BeCu2GeSe3S (Cm)

This crystal was built from BeCu2GeS4 (I-42m; itself a constructed crystal) by replacing 75% of the S by Se in an ordered pattern.

r2SCAN: meta-GGA DFT, gave the structure
HSE06: hybrid DFT, relaxed for itself
PBEsol: plane-wave DFT, relaxed for itself
PET-OMAD-S: machine-learned potential, relaxed for itself

Computing times, on virtual CPUs of a shared AMD EPYC server
Method | k-points | One run
r2SCAN | 10×10×10 | 3.9 min on 2 CPUs
PBEsol | 10×10×10 | 2.9 min on 2 CPUs
r2SCAN+rVV10 | 10×10×10 | 1.9 min on 2 CPUs
HSE06 | 10×10×10 | 2.4 min on 16 CPUs
PET-OMAD-S | n/a | under 1 s on 1 CPU
One run is the wall time to compute the 8-atom cell from scratch, at fixed geometry with those k-points, plus any analysis of its bands, orbitals and charges, which differs between methods.

The formation energy's elemental references include the S8 molecule.

Band gap (eV): r2SCAN gives 0.12, HSE06 gives 0.94, PBEsol gives 0.00
Formation energy (eV/atom): r2SCAN gives −0.471, HSE06 gives −0.507, PBEsol gives −0.388, PET-OMAD-S gives −0.400
Volume per atom (Å³): r2SCAN gives 19.46, HSE06 gives 19.62, PBEsol gives 19.11, PET-OMAD-S gives 19.09
Bulk modulus (GPa): PBEsol gives 77, PET-OMAD-S gives 74
Harmonic-mean electron mass (m_e): HSE06 gives 0.306
Harmonic-mean hole mass (m_e): HSE06 gives 0.34
Shear modulus (GPa): PBEsol gives 34, PET-OMAD-S gives 34

At 0 K, r2SCAN finds no imaginary vibration at the zone centre. Its r2SCAN energy of mixing from BeCu2GeS4 and BeCu2GeSe4 in the I-42m structure is +4 meV/atom.

Monoclinic, Cm (No. 8), with a = 7.458 Å, b = 7.538 Å, c = 6.674 Å, β = 123.9°
Be 2a (0.004, 0, 0.989)
Se 2a (0.634, 0, 0.747), 4b (0.121, 0.237, 0.242)
S 2a (0.121, 0, 0.761)
Cu 4b (0.004, 0.234, 0.511)
Ge 2a (0.493, 0, 0.996)

Be has 1 S at 2.13 and 3 Se at 2.27 to 2.29 Å; Cu has 1 S at 2.25 and 3 Se at 2.39 to 2.40 Å; Ge has 1 S at 2.30 and 3 Se at 2.40 to 2.41 Å.